Relaxed point defects in TaTi2Si2 (P4/mbm)

Each is one defect in a periodic cell, named by the atoms that it adds and removes. Nearby atoms may have rearranged, and its site needn't be the most stable one. Unless it was free, the lattice is the bulk crystal's, which may come from another functional.

One Ti vacancy (Si24Ta12Ti23), relaxed in r2SCAN:
59
Lattice="6.6841 6.6841 0 -6.6841 6.6841 0 0 0 10.2085" pbc="T T T"
Ta 0 6.699 0.018
Ta -3.327 10.026 0.018
Si 0.859 2.528 0.071
Si -0.814 4.201 0.071
Si 2.432 5.774 0.173
Ti -1.2 2.142 1.701
Ti 4.539 5.524 1.701
Ti -2.21 5.552 1.701
Ti -4.475 7.816 1.701
Ti 2.182 7.881 1.701
Ti -1.155 8.871 1.701
Ti 1.162 11.188 1.701
Si 2.432 5.774 3.229
Si 0.859 2.528 3.332
Si -0.814 4.201 3.332
Ta 0 0.008 3.405
Ta -3.334 3.342 3.405
Si -4.186 5.84 3.413
Ta 0 6.699 3.385
Si -2.5 7.526 3.413
Si 4.16 7.502 3.415
Si 0.843 9.188 3.41
Ta -3.327 10.026 3.385
Si -0.838 10.869 3.41
Ti -1.141 2.201 5.087
Ti 1.166 4.508 5.067
Ti -2.181 5.513 5.096
Ti 4.485 5.528 5.098
Ti -4.513 7.845 5.096
Ti 2.186 7.828 5.098
Ti -1.154 8.873 5.113
Ti 1.155 11.181 5.104
Ta -0.002 0.004 6.806
Si 0.846 2.512 6.806
Ta -3.338 3.34 6.806
Si -0.83 4.188 6.806
Si -4.182 5.845 6.806
Si 2.498 5.84 6.806
Ta 0 6.689 6.806
Si -2.505 7.521 6.806
Si 4.188 7.531 6.806
Si 0.853 9.185 6.806
Ta -3.337 10.026 6.806
Si -0.842 10.879 6.806
Ti -1.141 2.201 8.525
Ti 1.166 4.508 8.544
Ti -2.181 5.513 8.516
Ti 4.485 5.528 8.513
Ti -4.513 7.845 8.516
Ti 2.186 7.828 8.513
Ti -1.154 8.873 8.498
Ti 1.155 11.181 8.507
Ta 0 0.008 10.207
Ta -3.334 3.342 10.207
Si -4.186 5.84 10.199
Si -2.5 7.526 10.198
Si 4.16 7.502 10.196
Si 0.843 9.188 10.201
Si -0.838 10.869 10.201

One Ta vacancy (Si24Ta11Ti24), relaxed in r2SCAN:
59
Lattice="6.6841 6.6841 0 -6.6841 6.6841 0 0 0 10.2085" pbc="T T T"
Si 0.823 2.483 0
Ta -3.342 3.342 0
Ta 3.342 3.342 0
Si -0.829 4.184 0
Si -4.201 5.861 0
Si 2.5 5.856 0
Ta 0 6.684 0
Si -2.5 7.513 0
Si 4.201 7.507 0
Si 0.829 9.184 0
Si -0.823 10.885 0
Ti -1.171 2.211 1.701
Ti 1.159 4.504 1.69
Ti -2.18 5.525 1.69
Ti 4.473 5.513 1.701
Ti 2.18 7.843 1.69
Ti -4.473 7.855 1.701
Ti -1.159 8.865 1.69
Ti 1.171 11.157 1.701
Si 0.837 2.491 3.388
Ta -3.342 3.342 3.389
Ta 3.342 3.342 3.389
Si -0.842 4.184 3.399
Si -4.193 5.847 3.388
Si 2.5 5.842 3.399
Ta 0 6.684 3.399
Si -2.5 7.526 3.399
Si 4.193 7.522 3.388
Si 0.842 9.184 3.399
Si -0.837 10.877 3.388
Ta 0 0 3.469
Ti -1.157 2.19 5.104
Ti 1.154 4.493 5.104
Ti -2.191 5.531 5.104
Ti 4.494 5.527 5.104
Ti -4.494 7.841 5.104
Ti 2.191 7.838 5.104
Ti -1.154 8.875 5.104
Ti 1.157 11.178 5.104
Ta 0 0 6.74
Si 0.837 2.491 6.821
Ta -3.342 3.342 6.819
Ta 3.342 3.342 6.819
Si -0.842 4.184 6.809
Si -4.193 5.847 6.821
Si 2.5 5.842 6.809
Ta 0 6.684 6.809
Si -2.5 7.526 6.809
Si 4.193 7.522 6.821
Si 0.842 9.184 6.809
Si -0.837 10.877 6.821
Ti -1.171 2.211 8.507
Ti 1.159 4.504 8.518
Ti -2.18 5.525 8.518
Ti 4.473 5.513 8.507
Ti 2.18 7.843 8.518
Ti -4.473 7.855 8.507
Ti -1.159 8.865 8.518
Ti 1.171 11.157 8.507

One Si vacancy (Si23Ta12Ti24), relaxed in r2SCAN:
59
Lattice="6.6841 6.6841 0 -6.6841 6.6841 0 0 0 10.2085" pbc="T T T"
Ta 0 0.001 0
Si 0.843 2.507 0
Ta -3.341 3.342 0
Ta 3.323 3.352 0
Si -0.835 4.185 0
Si -4.182 5.844 0
Ta 0.01 6.665 0
Si -2.49 7.536 0
Si 4.131 7.473 0
Si 0.837 9.166 0
Si -0.86 10.864 0
Ti -1.154 2.188 1.681
Ti 1.146 4.488 1.695
Ti -2.186 5.53 1.692
Ti 4.517 5.538 1.705
Ti -4.496 7.84 1.692
Ti 2.196 7.859 1.705
Ti -1.155 8.872 1.698
Ti 1.148 11.174 1.695
Si 0.842 2.501 3.397
Ta 3.337 3.349 3.393
Si -0.841 4.184 3.397
Si -4.184 5.842 3.401
Si 2.504 5.846 3.362
Ta 0.007 6.679 3.393
Ta 6.679 6.68 3.394
Si -2.497 7.529 3.399
Si 4.189 7.531 3.398
Si 0.84 9.18 3.404
Ta 3.338 10.021 3.394
Si -0.847 10.866 3.404
Ti -1.151 2.191 5.104
Ti 1.164 4.506 5.104
Ti -2.185 5.534 5.104
Ti 4.491 5.536 5.104
Ti -4.492 7.842 5.104
Ti 2.194 7.833 5.104
Ti -1.158 8.868 5.104
Ti 1.156 11.182 5.104
Si 0.842 2.501 6.811
Ta 3.337 3.349 6.816
Si -0.841 4.184 6.811
Si -4.184 5.842 6.808
Si 2.504 5.846 6.847
Ta 0.007 6.679 6.816
Ta 6.679 6.68 6.814
Si -2.497 7.529 6.809
Si 4.189 7.531 6.81
Si 0.84 9.18 6.804
Ta 3.338 10.021 6.814
Si -0.847 10.866 6.804
Ti -1.154 2.188 8.528
Ti 1.146 4.488 8.514
Ti -2.186 5.53 8.516
Ti 4.517 5.538 8.504
Ti -4.496 7.84 8.516
Ti 2.196 7.859 8.504
Ti -1.155 8.872 8.51
Ti 1.148 11.174 8.513
